Relaxed structures: In0.125Ga0.875Sb/Al0.25Ga0.75As0.1875Sb0.8125 on GaSb(001)

Each layer is strained to the substrate's lattice, and an alloy is one quasirandom cell.

A superlattice of the two layers (Al7As4Ga37In4Sb44), relaxed in r2SCAN:
96
Lattice="8.6394 0 0 0 8.6394 0 0 0 36.5378" pbc="T T T"
In 0.016 0.005 0.798
Ga 0.058 4.336 0.753
Ga 4.265 4.34 0.798
Ga 4.291 8.617 0.828
Sb 6.492 4.411 2.233
Sb 2.151 4.321 2.386
Sb 6.392 8.55 2.374
Sb 2.234 0.005 2.464
In 6.475 2.199 3.914
Ga 6.47 6.444 3.922
Ga 2.169 6.464 3.948
Ga 2.179 2.182 3.954
Sb 0.082 2.164 5.54
Sb 4.325 6.461 5.476
Sb 8.634 6.477 5.464
Sb 4.25 2.175 5.558
Ga 0.012 4.337 7.031
Ga 4.309 4.337 7.03
Ga 0.01 8.624 7.029
Ga 4.311 8.621 7.026
Sb 6.466 4.322 8.533
Sb 6.479 0 8.555
Sb 2.174 4.335 8.551
Sb 2.162 8.626 8.574
Ga 2.179 2.179 10.079
Ga 6.46 2.176 10.075
Ga 2.178 6.463 10.08
Ga 6.46 6.466 10.076
Sb 0.008 6.397 11.55
Sb 4.322 2.16 11.644
Sb 8.637 2.246 11.566
Sb 4.309 6.477 11.626
Ga 0.007 4.333 13.17
Ga 4.319 4.33 13.169
In 0.025 8.631 13.176
Ga 4.297 8.625 13.166
Sb 2.167 4.318 14.715
Sb 6.48 4.396 14.69
Sb 6.386 8.551 14.735
Sb 2.255 0.004 14.823
Ga 2.19 2.195 16.299
In 6.465 2.155 16.339
Ga 2.182 6.447 16.288
Ga 6.457 6.474 16.32
Sb 0.018 6.488 17.808
Sb 0.115 2.149 17.905
Sb 4.301 6.464 17.864
Sb 4.219 2.172 17.959
Ga 0.012 4.345 19.352
Ga 4.307 4.346 19.424
Al 0.134 8.611 19.425
Ga 4.203 8.613 19.429
Sb 6.483 8.637 20.829
Sb 2.139 4.342 20.903
Sb 6.498 4.325 20.905
As 2.159 8.609 20.882
Al 2.145 2.043 22.291
Ga 2.157 6.574 22.327
Al 6.494 2.123 22.415
Ga 6.485 6.519 22.388
Sb 0.04 2.12 23.927
Sb 4.28 2.123 23.868
Sb 0.024 6.519 23.877
Sb 4.299 6.516 23.866
Ga 4.307 4.322 25.332
Ga 0.02 4.349 25.376
Ga 4.223 8.636 25.44
Ga 0.098 8.607 25.48
Sb 2.186 4.343 26.876
Sb 6.46 4.339 26.879
As 2.18 8.604 26.873
Sb 6.463 8.624 26.872
Al 2.161 2.041 28.238
Ga 2.245 6.572 28.34
Ga 6.478 2.14 28.359
Ga 6.378 6.508 28.43
Sb 0.03 2.123 29.825
Sb 4.289 2.129 29.808
Sb 0.023 6.516 29.82
As 4.281 6.536 29.801
Ga 4.284 4.435 31.145
Ga 0.02 4.327 31.274
Ga 4.246 8.552 31.304
Al 0.107 8.631 31.417
Sb 2.202 4.332 32.742
Sb 6.426 4.346 32.703
As 2.2 8.62 32.773
Sb 6.455 8.61 32.804
Al 2.212 2.059 34.179
Ga 2.184 6.559 34.18
Al 6.421 2.186 34.269
Ga 6.449 6.447 34.299
Sb 0.022 2.238 35.687
Sb 0.039 6.422 35.697
Sb 4.289 2.146 35.847
Sb 4.272 6.492 35.799
